Relaxed structures: Hg0.4375Zn0.5625Te/Hg0.375Cd0.625S0.25Te0.75 on CdTe(110)

Each layer is strained to the substrate's lattice, and an alloy is one quasirandom cell.

Bulk Hg0.375Cd0.625S0.25Te0.75, strained in its (110) plane (10 Cd, 6 Hg, 4 S and 12 Te atoms), relaxed in r2SCAN+rVV10:
32
Lattice="9.232 0 0 0 13.056 0 0 0 8.792" pbc="T T T"
Hg 0.023 0.025 1.082
Te 2.265 4.996 1.102
Te 6.943 5.01 1.1
Cd 4.608 6.588 1.11
Hg 9.203 6.715 1.065
Te 2.261 11.34 1.113
Te 6.989 11.383 1.123
Hg 4.621 12.98 1.102
Cd 2.304 3.242 3.349
Cd 2.094 9.554 3.342
Te 4.674 1.657 3.37
Te 9.179 1.687 3.358
Te 4.658 8.248 3.36
S 9.159 8.158 3.355
Cd 7.109 9.748 3.447
Cd 6.938 3.42 3.455
S 6.997 5.022 5.494
Te 2.266 5.068 5.495
Cd 4.804 6.379 5.468
Cd 9.081 6.648 5.494
S 6.982 11.325 5.501
Te 2.283 11.397 5.467
Cd 4.838 12.788 5.489
Hg 9.085 12.868 5.494
Cd 6.927 3.421 7.536
Te 4.676 1.645 7.619
Te 9.182 1.695 7.616
Cd 2.316 3.245 7.643
Te 4.633 8.204 7.618
S 9.164 8.16 7.63
Hg 2.109 9.613 7.641
Hg 7.039 9.724 7.638

A superlattice of the two layers (20 Cd, 26 Hg, 8 S, 56 Te and 18 Zn atoms), relaxed in r2SCAN:
128
Lattice="9.232 0 0 0 13.056 0 0 0 34.8442" pbc="T T T"
Hg 9.218 6.523 0.942
Te 2.416 4.997 1.012
Te 2.296 11.386 1.011
Te 6.957 11.38 1.027
Te 6.828 4.929 1.129
Hg 4.633 13.034 1.052
Hg 0.012 0.004 1.156
Zn 4.646 6.497 1.151
Te 4.723 1.725 3.304
Hg 2.313 3.315 3.306
Zn 6.902 3.329 3.287
Te 4.609 8.049 3.316
Te 0.013 8.124 3.3
Hg 2.335 9.8 3.349
Te 9.114 1.772 3.357
Hg 6.905 9.757 3.354
Zn 4.646 0.125 5.43
Te 6.921 4.983 5.405
Zn 9.196 6.512 5.408
Te 2.311 11.775 5.412
Zn 9.199 0.147 5.47
Te 2.304 5.109 5.523
Zn 4.648 6.506 5.466
Te 6.913 11.645 5.513
Te 9.107 8.251 7.428
Te 0 1.903 7.486
Te 4.616 1.866 7.454
Zn 6.903 3.346 7.518
Zn 2.33 3.36 7.521
Te 4.738 8.167 7.547
Hg 2.328 9.764 7.476
Zn 6.902 9.825 7.485
Te 2.417 4.976 9.629
Te 6.921 11.386 9.629
Hg 4.653 0.073 9.672
Hg 9.193 0.065 9.665
Te 6.81 4.865 9.72
Zn 4.648 6.511 9.664
Hg 9.194 6.482 9.678
Te 2.308 11.507 9.718
Te 9.102 1.781 11.942
Hg 2.315 3.303 11.947
Zn 6.899 3.35 11.935
Te 4.618 8.033 11.853
Te 4.737 1.747 11.979
Te -0.001 8.117 12.015
Hg 2.334 9.772 11.968
Hg 6.901 9.784 11.982
Zn 9.197 0.138 14.036
Zn 4.648 6.508 14.024
Te 2.31 11.788 14.011
Zn 4.646 0.14 14.093
Te 6.921 4.983 14.055
Zn 9.197 6.513 14.128
Te 6.919 11.653 14.148
Te 2.306 5.104 14.163
Te 4.726 8.264 16.015
Te 4.601 1.839 16.148
Te 9.23 1.856 16.071
Zn 6.915 3.3 16.149
Te 9.125 8.265 16.138
Hg 2.319 9.838 16.093
Zn 6.918 9.836 16.121
Zn 2.298 3.348 16.16
Hg 9.206 0.011 18.214
Cd 4.626 6.514 18.248
Te 2.284 4.883 18.328
Te 6.924 4.851 18.323
Te 6.947 11.326 18.319
Hg 4.645 13.03 18.33
Hg 9.193 6.585 18.438
Te 2.279 11.407 18.437
Te 4.655 8.151 20.537
Te 9.155 1.61 20.568
Cd 2.299 3.14 20.591
S 9.148 8.102 20.65
Cd 2.102 9.485 20.572
Te 4.683 1.598 20.664
Cd 6.929 3.362 20.74
Cd 7.086 9.701 20.666
Te 2.256 4.994 22.716
Cd 4.785 6.325 22.697
S 6.978 11.248 22.738
Te 2.278 11.313 22.717
Cd 4.828 12.701 22.745
Hg 9.081 12.806 22.709
S 6.989 4.973 22.759
Cd 9.08 6.593 22.779
Cd 6.928 3.353 24.79
Te 4.676 1.577 24.86
Te 9.185 1.623 24.851
Cd 2.319 3.18 24.87
Te 4.63 8.123 24.873
S 9.169 8.097 24.901
Hg 2.114 9.555 24.904
Hg 7.032 9.651 24.883
Te 2.279 4.92 27.13
Hg 9.216 6.632 27.105
Hg 4.629 12.92 27.131
Hg 0.022 13.03 27.125
Te 6.949 4.93 27.152
Cd 4.622 6.523 27.181
Te 2.267 11.287 27.158
Te 6.992 11.32 27.15
Te 4.677 1.576 29.405
Te 9.185 1.603 29.424
Cd 2.31 3.163 29.373
S 9.168 8.106 29.359
Te 4.664 8.181 29.444
Cd 2.105 9.503 29.379
Cd 6.938 3.34 29.507
Cd 7.113 9.693 29.475
Te 2.261 5.002 31.506
S 6.991 4.971 31.523
Cd 9.083 6.586 31.47
S 6.992 11.246 31.543
Te 2.289 11.297 31.547
Cd 4.838 12.691 31.51
Cd 4.79 6.325 31.57
Hg 9.099 12.81 31.592
Te 4.69 1.608 33.581
Cd 6.918 3.397 33.577
S 9.164 8.064 33.61
Te 9.178 1.668 33.701
Cd 2.334 3.181 33.654
Hg 2.144 9.467 33.703
Hg 7.046 9.621 33.674
Te 4.656 8.029 33.841
